Relaxed point defects in GeCdLiCuS4 (Pna21)

Each is one defect in a periodic cell, named by the atoms that it adds and removes. Nearby atoms may have rearranged, and its site needn't be the most stable one. Unless it was free, the lattice is the bulk crystal's, which may come from another functional.

One S vacancy (Cd8Cu8Ge8Li8S31, charge +2), loosely relaxed in r2SCAN:
63
Lattice="0 7.7261 -6.3788 0 7.7261 6.3788 13.3763 0 0" pbc="T T T"
Cd 11.121 7.849 -6.271
S 4.609 7.633 -4.161
S 1.201 5.545 -4.084
S 7.811 6.046 -4.139
S 7.667 9.591 -3.947
S 0.961 9.681 -3.935
S 11.007 7.951 -3.755
Cd 9.008 4.065 -3.172
Li 5.534 5.695 -3.206
Li 12.339 5.885 -3.204
Cd 2.306 7.65 -3.154
Ge 8.825 7.808 -3.222
Cu 12.144 9.916 -3.179
Ge 2.136 11.452 -3.194
Cu 5.486 9.466 -3.143
Cd 9.344 11.124 -2.975
S 2.02 3.817 -0.978
S 8.718 7.778 -0.981
S 2.04 11.544 -0.974
S 5.512 1.663 -0.87
S 12.201 2.2 -0.874
S 5.527 9.403 -0.874
S 12.19 9.967 -0.888
S 5.568 5.771 -0.775
S 12.358 5.788 -0.769
S 5.625 13.544 -0.79
S 12.359 13.525 -0.695
S 9.002 3.963 -0.614
Cu 7.768 5.794 -0.635
S 2.341 7.573 -0.607
S 9.04 11.772 -0.602
Cd 11.061 7.849 -0.093
Li 1.101 1.875 0.011
Li 7.726 1.953 0.017
Cd 4.297 3.71 0.023
Ge 11.2 4.018 -0.037
Cu 1.174 5.689 0.008
Ge 4.506 7.613 -0.01
Li 1.098 9.607 -0.011
Li 7.761 9.726 -0.003
Cd 4.333 11.476 0.014
Cu 1.19 13.41 0.019
Cu 7.778 13.605 -0.039
Ge 4.477 15.329 0
Ge 11.217 11.749 0.053
S 11.329 4.087 2.192
S 4.749 7.625 2.213
S 1.211 5.562 2.294
S 11.32 11.655 2.273
S 1.066 9.672 2.421
S 4.293 3.586 2.548
S 11.115 7.926 2.505
S 7.693 9.64 2.459
S 4.353 11.389 2.551
Li 5.271 5.604 3.246
Cd 2.405 7.641 3.191
Cu 5.493 9.52 3.241
Cu 12.291 9.803 3.224
Ge 2.187 11.475 3.185
Li 12.403 5.899 3.28
Ge 9.201 8.394 3.405
S 8.791 7.746 5.421
S 2.331 7.566 5.733

One S vacancy (Cd8Cu8Ge8Li8S31, charge -2), relaxed in r2SCAN:
63
Lattice="0 7.7261 -6.3788 0 7.7261 6.3788 13.3763 0 0" pbc="T T T"
Ge 4.602 7.521 -6.14
S 7.739 6.017 -4.096
S 1.333 5.728 -4.03
S 7.504 9.529 -3.904
S 1.064 9.62 -3.893
S 10.981 7.893 -3.834
Cd 3.148 7.819 -3.289
Cd 8.967 3.955 -3.194
Li 12.411 5.889 -3.225
Li 5.415 6.101 -3.18
Ge 8.798 7.802 -3.225
Cu 12.247 9.761 -3.196
Ge 2.153 11.442 -3.197
Cd 8.881 11.58 -3.177
Cu 5.263 9.326 -3.112
S 2.047 3.824 -0.979
S 8.747 7.74 -0.988
S 2.063 11.585 -0.964
S 5.744 13.43 -0.97
S 5.539 1.683 -0.925
S 12.198 2.172 -0.888
S 12.216 9.877 -0.886
S 5.492 9.405 -0.794
S 12.333 5.727 -0.745
S 5.591 5.849 -0.714
S 12.36 13.447 -0.742
S 8.99 3.998 -0.639
S 2.292 7.578 -0.599
S 9.033 11.708 -0.627
Cd 11.078 0.059 0
Li 1.117 1.867 0.036
Li 7.696 1.946 -0.007
Cd 4.379 3.698 -0.031
Ge 11.159 3.954 -0.007
Cu 1.183 5.684 0.025
Cu 7.796 5.901 -0.008
Cd 11.056 7.793 0.008
Li 1.144 9.625 -0.026
Li 7.747 9.671 -0.01
Cd 4.41 11.571 -0.009
Ge 11.197 11.672 -0.005
Cu 7.804 13.59 -0.016
Ge 4.418 7.633 0.062
Cu 1.197 13.464 0.06
S 11.228 3.872 2.227
S 11.307 11.669 2.234
S 1.179 5.549 2.312
S 7.89 6.022 2.272
S 4.616 7.717 2.276
S 7.744 9.588 2.417
S 1.074 9.781 2.403
S 4.32 3.602 2.533
S 11.067 7.886 2.563
S 4.401 11.555 2.559
Li 5.564 5.685 3.074
Li 12.297 5.795 3.184
Ge 8.887 7.812 3.189
Cu 5.528 9.629 3.188
Cu 12.257 9.804 3.187
Ge 2.215 11.588 3.167
Cd 2.304 7.677 3.283
S 8.764 7.738 5.418
S 2.306 7.618 5.758

One S vacancy (Cd8Cu8Ge8Li8S31, charge -1, atomic moments summing to 0.6 μB), relaxed in r2SCAN:
63
Lattice="0 7.7261 -6.3788 0 7.7261 6.3788 13.3763 0 0" pbc="T T T"
Cd 11.206 7.996 -5.415
S 4.589 7.675 -4.179
S 1.218 5.52 -4.109
S 7.773 6.009 -4.11
S 7.616 9.63 -4.013
S 1.072 9.699 -4.007
Ge 9.035 7.85 -3.461
Cd 8.953 3.999 -3.196
Li 12.414 5.672 -3.197
Li 5.592 5.762 -3.195
Cd 2.294 7.632 -3.176
Cu 5.488 9.529 -3.179
Cu 12.354 9.935 -3.223
Ge 2.202 11.506 -3.221
S 8.78 7.778 -1.132
S 2.078 3.823 -0.971
S 12.171 9.904 -0.958
S 2.049 11.553 -0.987
S 5.509 1.673 -0.912
S 5.507 9.417 -0.893
S 12.107 2.119 -0.832
S 12.316 5.771 -0.786
S 5.663 5.852 -0.753
S 5.66 13.577 -0.794
S 8.998 4.038 -0.638
S 2.315 7.567 -0.632
S 8.991 11.72 -0.649
S 12.235 13.594 -0.625
Li 1.038 1.881 -0.072
Li 7.798 1.914 -0.045
Cd 4.4 3.773 0.016
Ge 11.168 3.971 -0.038
Cu 1.126 5.673 0.007
Cu 7.901 5.981 -0.034
Ge 4.492 7.624 -0.015
Cd 10.967 7.83 0.013
Li 1.048 9.626 -0.016
Li 7.815 9.626 -0.015
Cd 4.367 11.527 -0.006
Ge 11.163 11.725 -0.034
Cu 1.069 13.398 -0.04
Cu 7.866 13.66 -0.014
Ge 4.484 15.337 -0.03
S 11.25 3.898 2.207
S 4.601 7.682 2.212
S 11.284 11.581 2.208
S 1.106 5.549 2.295
S 7.909 6.082 2.29
S 1.017 9.698 2.445
S 11.084 7.861 2.541
S 7.775 9.576 2.466
S 4.384 11.412 2.548
S 4.378 3.725 2.556
Li 5.649 5.77 3.147
Cd 8.901 3.898 3.176
Cd 2.291 7.618 3.186
Cu 5.568 9.522 3.177
Ge 2.218 11.458 3.178
Li 12.241 5.832 3.304
Ge 8.943 7.819 3.291
Cu 12.19 9.742 3.269
S 8.963 7.742 5.502
S 2.31 7.553 5.73

One S vacancy (Cd8Cu8Ge8Li8S31, charge +1, atomic moments summing to 0.7 μB), relaxed in r2SCAN:
63
Lattice="0 7.7261 -6.3788 0 7.7261 6.3788 13.3763 0 0" pbc="T T T"
S 4.61 7.639 -4.162
S 1.181 5.559 -4.082
S 7.863 5.99 -4.075
S 7.679 9.565 -3.95
S 0.971 9.694 -3.93
S 11.016 7.949 -3.821
Li 5.576 5.703 -3.206
Li 12.305 5.913 -3.205
Cd 2.307 7.654 -3.157
Ge 8.857 7.786 -3.209
Cu 5.494 9.476 -3.152
Cu 12.135 9.892 -3.183
Ge 2.141 11.47 -3.192
Cd 9.004 3.881 -3.143
Cd 9.312 11.148 -2.968
S 2.02 3.822 -0.974
S 8.768 7.813 -0.968
S 2.054 11.55 -0.97
S 5.5 1.674 -0.892
S 12.186 2.206 -0.862
S 5.514 9.403 -0.882
S 12.17 9.946 -0.892
S 5.587 5.789 -0.759
S 12.331 5.794 -0.774
S 5.665 13.55 -0.754
S 12.356 13.512 -0.725
S 8.99 3.993 -0.579
Cu 7.791 5.854 -0.591
S 2.326 7.57 -0.609
S 9.025 11.797 -0.592
Cd 11.027 0.093 0.01
Li 1.081 1.876 0.008
Li 7.73 1.952 -0.01
Cd 4.308 3.718 0.017
Ge 11.184 4.022 -0.025
Cu 1.14 5.689 0.008
Ge 4.495 7.618 -0.007
Li 1.076 9.618 -0.02
Li 7.746 9.736 0.043
Cd 4.355 11.492 0.027
Ge 11.207 11.742 0.038
Cu 1.173 13.411 0.016
Cu 7.866 13.732 0.008
Ge 4.492 15.335 -0.008
Cd 11.078 7.843 0.072
S 11.33 4.077 2.206
S 4.709 7.643 2.218
S 1.192 5.564 2.297
S 11.317 11.682 2.261
S 7.712 9.607 2.43
S 1.05 9.686 2.419
S 4.304 3.614 2.552
S 11.098 7.984 2.586
S 4.339 11.397 2.567
Ge 8.871 7.73 3.109
Li 12.341 5.977 3.222
Cd 2.374 7.648 3.197
Cu 5.554 9.546 3.196
Cu 12.27 9.848 3.237
Ge 2.175 11.489 3.185
Li 5.313 5.637 3.264
S 8.755 7.812 5.381
S 2.333 7.565 5.741

One S vacancy (Cd8Cu8Ge8Li8S31), relaxed in r2SCAN:
63
Lattice="0 7.7261 -6.3788 0 7.7261 6.3788 13.3763 0 0" pbc="T T T"
S 4.626 7.654 -4.161
S 1.19 5.576 -4.075
S 7.909 5.978 -4.052
S 7.701 9.576 -3.952
S 1.009 9.716 -3.931
S 11.046 7.947 -3.842
Li 5.622 5.718 -3.217
Li 12.298 5.907 -3.205
Cd 2.322 7.665 -3.159
Ge 8.893 7.791 -3.212
Cu 5.512 9.5 -3.157
Cu 12.17 9.871 -3.18
Ge 2.168 11.496 -3.185
Cd 9.25 11.273 -3.003
S 2.045 3.845 -0.968
S 8.791 7.83 -0.975
S 2.066 11.56 -0.962
S 5.512 1.685 -0.896
S 12.205 2.213 -0.868
S 5.519 9.413 -0.883
S 12.167 9.93 -0.886
S 5.607 5.808 -0.759
S 12.329 5.807 -0.768
S 5.675 13.56 -0.751
S 12.354 13.511 -0.73
S 9.01 4.007 -0.583
Cu 7.813 5.872 -0.578
S 2.329 7.589 -0.611
S 9.018 11.798 -0.593
Cd 10.994 0.107 -0.031
Li 1.082 1.903 0.001
Li 7.768 1.947 -0.02
Cd 4.335 3.732 0.02
Ge 11.202 4.016 -0.021
Cu 1.135 5.704 0.01
Ge 4.5 7.628 -0.002
Li 1.063 9.637 0.001
Cd 4.372 11.508 0.035
Ge 11.207 11.737 0.035
Cu 1.17 13.421 0.02
Cu 7.879 13.734 0.034
Ge 4.505 15.347 -0.012
Li 7.757 9.731 0.067
Cd 11.072 7.844 0.155
S 11.341 4.047 2.217
S 4.682 7.652 2.221
S 1.196 5.577 2.303
S 11.337 11.68 2.251
S 7.732 9.547 2.425
S 1.038 9.723 2.439
S 4.339 3.659 2.561
S 11.035 7.916 2.629
S 4.363 11.412 2.572
Ge 8.729 7.468 3.064
Li 5.456 5.681 3.24
Li 12.318 5.976 3.212
Cd 2.35 7.681 3.197
Cu 5.575 9.538 3.191
Cu 12.211 9.798 3.223
Ge 2.195 11.501 3.185
Cd 9.015 11.513 3.22
S 8.741 7.819 5.382
S 2.339 7.578 5.745

One S vacancy (Cd8Cu8Ge8Li8S31, charge +2), relaxed in HSE06:
63
Lattice="0 7.7261 -6.3788 0 7.7261 6.3788 13.3763 0 0" pbc="T T T"
S 1.253 5.599 -4.093
S 7.804 6.04 -4.066
S 7.725 9.576 -3.981
S 1.063 9.695 -3.977
S 11.002 7.83 -3.841
Cd 9.031 3.957 -3.199
Li 12.266 5.816 -3.222
Ge 8.868 7.805 -3.195
Cu 12.176 9.731 -3.2
Ge 2.182 11.466 -3.176
Li 5.704 5.638 -3.051
Cu 5.745 9.857 -2.96
Cd 1.938 7.655 -2.897
S 2.039 3.84 -0.976
S 8.729 7.779 -0.994
S 2.063 11.511 -0.972
S 5.566 1.75 -0.86
S 12.193 2.162 -0.886
S 12.197 9.885 -0.888
S 12.308 5.751 -0.787
S 5.562 9.418 -0.756
S 12.322 13.477 -0.775
S 9.052 4.002 -0.665
S 5.651 5.85 -0.702
S 9.053 11.704 -0.667
S 5.672 13.54 -0.704
S 2.356 7.61 -0.472
Cd 11.047 0.08 0.004
Li 1.048 1.934 -0.038
Li 7.904 1.982 -0.009
Cd 4.298 3.845 0.02
Ge 11.196 3.96 -0.03
Cu 1.108 5.686 0.039
Cu 7.92 5.89 0.026
Cd 11.032 7.805 -0.001
Li 1.026 9.658 0.047
Li 7.865 9.701 0.036
Ge 11.201 11.686 -0.031
Cu 1.156 13.408 -0.047
Cu 7.955 13.611 0.005
Ge 4.538 7.62 0.058
Cd 4.308 11.454 0.069
S 11.323 3.894 2.18
S 11.321 11.646 2.178
S 1.145 5.505 2.342
S 7.872 6.02 2.326
S 4.622 7.659 2.276
S 7.773 9.603 2.435
S 1.035 9.768 2.445
S 4.328 3.639 2.54
S 11.031 7.841 2.534
S 4.361 11.49 2.593
Li 5.635 5.676 3.117
Cd 2.233 7.656 3.057
Cd 9.035 3.928 3.174
Li 12.234 5.814 3.188
Ge 8.894 7.812 3.174
Cu 5.57 9.58 3.169
Cu 12.144 9.755 3.192
Ge 2.199 11.513 3.201
S 8.752 7.776 5.384
S 2.356 7.587 5.719
Ge 4.512 7.622 5.723

One S vacancy (Cd8Cu8Ge8Li8S31, charge +1, atomic moments summing to 0.6 μB), relaxed in HSE06:
63
Lattice="0 7.7261 -6.3788 0 7.7261 6.3788 13.3763 0 0" pbc="T T T"
S 1.246 5.584 -4.098
S 7.806 6.037 -4.071
S 7.726 9.573 -3.996
S 1.069 9.721 -3.991
S 11.003 7.831 -3.846
Cd 9.015 3.95 -3.2
Li 12.28 5.812 -3.224
Ge 8.865 7.803 -3.203
Cu 12.191 9.734 -3.203
Ge 2.197 11.492 -3.186
Li 5.647 5.7 -3.117
Cd 2.019 7.666 -2.998
Cu 5.732 9.867 -2.979
S 2.06 3.837 -0.973
S 8.738 7.778 -0.998
S 2.073 11.522 -0.982
S 5.534 1.689 -0.896
S 12.201 2.157 -0.885
S 12.208 9.874 -0.884
S 12.314 5.739 -0.782
S 5.54 9.423 -0.774
S 12.326 13.454 -0.774
S 5.639 13.567 -0.751
S 9.043 3.989 -0.661
S 5.636 5.857 -0.746
S 9.045 11.701 -0.661
S 2.358 7.61 -0.55
Li 1.091 1.885 -0.063
Li 7.796 1.968 -0.062
Cu 1.191 13.448 -0.051
Cd 11.05 0.066 -0.012
Cd 4.373 3.766 -0.037
Ge 11.191 3.95 -0.034
Cu 1.144 5.697 0.029
Cu 7.894 5.887 0.01
Ge 4.524 7.618 0.037
Cd 11.039 7.796 0
Li 1.064 9.654 0.032
Li 7.831 9.696 0.021
Cd 4.357 11.531 0.03
Ge 11.195 11.672 -0.037
Cu 7.855 13.593 -0.018
Ge 4.516 15.365 0.007
S 11.311 3.894 2.181
S 4.624 7.666 2.243
S 11.311 11.637 2.177
S 1.176 5.542 2.334
S 7.855 6.018 2.316
S 7.76 9.597 2.432
S 1.057 9.746 2.44
S 4.337 3.666 2.514
S 11.022 7.834 2.537
S 4.354 11.493 2.572
Cd 9.015 3.931 3.177
Li 5.6 5.724 3.182
Li 12.266 5.81 3.181
Cd 2.3 7.661 3.196
Ge 8.879 7.806 3.175
Cu 5.534 9.575 3.172
Cu 12.169 9.75 3.183
Ge 2.201 11.501 3.203
S 8.751 7.757 5.385
S 2.352 7.61 5.734

One S vacancy (Cd8Cu8Ge8Li8S31), relaxed in HSE06:
63
Lattice="0 7.7261 -6.3788 0 7.7261 6.3788 13.3763 0 0" pbc="T T T"
Ge 4.299 7.643 -5.998
S 1.293 5.628 -4.07
S 7.81 6.037 -4.035
S 7.731 9.572 -3.969
S 1.156 9.671 -3.959
S 11.006 7.84 -3.833
Cd 2.805 7.696 -3.57
Cd 9.007 3.932 -3.174
Li 5.61 5.692 -3.154
Li 12.36 5.849 -3.217
Ge 8.87 7.805 -3.178
Cu 12.264 9.72 -3.198
Ge 2.198 11.505 -3.219
Cu 5.708 9.871 -2.987
S 2.047 3.805 -1.007
S 8.743 7.782 -0.969
S 2.048 11.549 -1.011
S 12.184 2.154 -0.889
S 2.472 7.577 -0.922
S 12.189 9.884 -0.874
S 12.322 5.735 -0.768
S 5.663 5.847 -0.767
S 5.556 9.437 -0.782
S 12.293 13.449 -0.777
S 5.418 1.6 -0.716
S 9.04 3.981 -0.628
S 9.006 11.71 -0.633
S 5.49 13.651 -0.603
Cu 1.244 5.758 -0.073
Li 1.132 9.566 -0.122
Cd 11.034 0.065 -0.002
Li 1.059 1.9 -0.019
Li 7.715 1.943 -0.037
Cd 4.365 3.774 -0.044
Ge 11.197 3.95 -0.022
Cu 7.89 5.888 0.04
Ge 4.507 7.613 -0.031
Cd 11.053 7.789 0.012
Cd 4.329 11.524 0.038
Ge 11.166 11.679 -0.023
Cu 1.162 13.434 -0.002
Cu 7.75 13.597 0.012
Li 7.808 9.691 0.075
S 11.323 3.876 2.196
S 4.576 7.652 2.181
S 11.301 11.666 2.194
S 1.203 5.564 2.259
S 7.826 6.015 2.356
S 1.059 9.745 2.351
S 4.357 3.729 2.529
S 7.701 9.583 2.502
S 11.003 7.841 2.556
S 4.356 11.427 2.593
Cd 9.022 3.931 3.197
Li 12.301 5.808 3.161
Cd 2.29 7.682 3.219
Ge 8.858 7.803 3.206
Cu 12.194 9.764 3.163
Ge 2.189 11.503 3.162
Li 5.555 5.807 3.317
Cu 5.451 9.47 3.334
S 8.721 7.74 5.415
S 2.25 7.625 5.714

One S vacancy (Cd8Cu8Ge8Li8S31, charge -1, atomic moments summing to 0.6 μB), relaxed in HSE06:
63
Lattice="0 7.7261 -6.3788 0 7.7261 6.3788 13.3763 0 0" pbc="T T T"
Ge 4.459 7.619 -6.086
S 1.358 5.74 -4.021
S 7.763 6.017 -4.046
S 7.619 9.526 -3.935
S 1.137 9.65 -3.918
S 10.977 7.843 -3.837
Cd 3.052 7.837 -3.354
Cd 8.984 3.93 -3.19
Li 12.414 5.863 -3.23
Li 5.47 5.955 -3.172
Ge 8.83 7.787 -3.206
Cu 12.261 9.725 -3.195
Ge 2.167 11.49 -3.207
Cu 5.382 9.465 -3.077
S 2.055 3.816 -1.004
S 8.744 7.75 -0.99
S 2.062 11.573 -0.991
S 12.201 2.153 -0.874
S 12.205 9.873 -0.862
S 5.495 1.658 -0.846
S 12.315 5.714 -0.763
S 5.511 9.405 -0.779
S 12.326 13.436 -0.755
S 5.599 13.577 -0.792
S 5.601 5.86 -0.743
S 2.369 7.607 -0.71
S 9.021 3.963 -0.641
S 9.029 11.691 -0.636
Li 1.144 9.621 -0.059
Cd 11.056 0.052 -0.006
Li 1.107 1.891 0.015
Li 7.712 1.927 -0.025
Cd 4.373 3.737 -0.04
Ge 11.176 3.938 -0.022
Cu 1.227 5.725 -0.013
Cu 7.835 5.874 0.013
Ge 4.451 7.62 0.042
Cd 11.052 7.777 0.003
Li 7.779 9.664 0.016
Cd 4.375 11.556 0.001
Ge 11.184 11.668 -0.017
Cu 1.224 13.473 0.043
Cu 7.779 13.58 -0.007
S 11.273 3.866 2.198
S 4.598 7.672 2.246
S 11.301 11.676 2.203
S 1.18 5.569 2.305
S 7.852 6.004 2.329
S 7.739 9.569 2.441
S 1.082 9.801 2.373
S 4.321 3.656 2.529
S 11.029 7.84 2.553
S 4.371 11.531 2.563
Cd 8.953 3.87 3.19
Li 5.552 5.731 3.205
Li 12.289 5.784 3.18
Cd 2.29 7.707 3.236
Ge 8.874 7.795 3.187
Cu 5.472 9.579 3.231
Cu 12.217 9.778 3.171
Ge 2.205 11.584 3.159
S 8.748 7.736 5.398
S 2.307 7.649 5.715

One S vacancy (Cd8Cu8Ge8Li8S31, charge -2), relaxed in HSE06:
63
Lattice="0 7.7261 -6.3788 0 7.7261 6.3788 13.3763 0 0" pbc="T T T"
Ge 4.621 7.526 -6.143
S 7.733 6.025 -4.06
S 1.304 5.732 -4.009
S 7.563 9.523 -3.916
S 1.081 9.647 -3.906
S 10.958 7.855 -3.837
Cd 3.116 7.805 -3.282
Cd 8.961 3.947 -3.199
Li 12.396 5.867 -3.215
Li 5.396 6.126 -3.17
Ge 8.802 7.796 -3.221
Cu 12.232 9.744 -3.193
Ge 2.149 11.459 -3.208
Cd 8.898 11.588 -3.175
Cu 5.255 9.313 -3.106
S 2.054 3.819 -1
S 8.748 7.747 -1
S 2.072 11.572 -0.985
S 5.724 13.444 -0.985
S 5.548 1.698 -0.905
S 12.215 2.162 -0.856
S 12.225 9.871 -0.853
S 5.504 9.406 -0.761
S 12.313 5.709 -0.749
S 5.564 5.864 -0.721
S 12.336 13.431 -0.746
S 9.013 3.968 -0.648
S 2.311 7.623 -0.581
S 9.049 11.677 -0.626
Cd 11.075 0.053 -0.005
Li 1.149 1.874 0.036
Li 7.707 1.934 -0.016
Cd 4.377 3.706 -0.033
Ge 11.163 3.939 -0.013
Cu 1.223 5.703 0.026
Cu 7.801 5.88 -0.011
Cd 11.055 7.782 0.005
Li 1.16 9.646 -0.014
Li 7.755 9.656 0.001
Cd 4.409 11.579 -0.025
Ge 11.197 11.66 -0.008
Cu 1.237 13.481 0.047
Cu 7.803 13.574 -0.018
Ge 4.424 7.642 0.064
S 11.226 3.881 2.209
S 11.293 11.676 2.217
S 1.17 5.565 2.34
S 7.879 6.018 2.3
S 4.619 7.703 2.268
S 7.758 9.575 2.417
S 1.095 9.792 2.403
S 4.299 3.624 2.527
S 4.365 11.605 2.543
S 11.044 7.852 2.56
Li 5.544 5.688 3.075
Li 12.289 5.779 3.188
Ge 8.882 7.804 3.182
Cu 5.477 9.653 3.191
Cu 12.24 9.788 3.188
Ge 2.199 11.602 3.157
Cd 2.312 7.687 3.278
S 8.767 7.745 5.398
S 2.35 7.643 5.749
